Relaxed structures from a DFT study of gaseous MoFCl5; name: pentachlorofluoromolybdenum

They can include metastable forms and fragments. An ion may have rearranged or come apart. Learned potentials proposed many of the starting structures.

The neutral form of MoFCl5 (5 Cl, 1 F and 1 Mo atoms, singlet), relaxed in ωB97X-D3(BJ):
7
pbc="F F F"
Mo -0.007 -0.003 0.025
F -0.537 -0.136 1.782
Cl 0.628 0.165 -2.122
Cl 0.354 -2.235 0.02
Cl 2.112 0.331 0.741
Cl -2.158 -0.345 -0.583
Cl -0.393 2.223 0.137

The cation of MoFCl5 (5 Cl, 1 F and 1 Mo atoms, charge +1, doublet), relaxed in ωB97X-D3(BJ):
7
pbc="F F F"
Mo 0.227 -0.172 0.059
F -0.439 -0.201 1.751
Cl 0.691 0.113 -2.067
Cl 0.181 -2.334 -0.046
Cl 2.152 0.515 0.774
Cl -2.102 0.033 -0.525
Cl -0.71 2.048 0.054

The anion of MoFCl5 (5 Cl, 1 F and 1 Mo atoms, charge -1, doublet), relaxed in ωB97X-D3(BJ):
7
pbc="F F F"
Mo -0.008 -0.002 0.051
F -0.323 -0.051 1.858
Cl 0.379 0.057 -2.206
Cl 0.51 -2.274 0.098
Cl 2.224 0.515 0.479
Cl -2.251 -0.515 -0.322
Cl -0.531 2.269 0.043
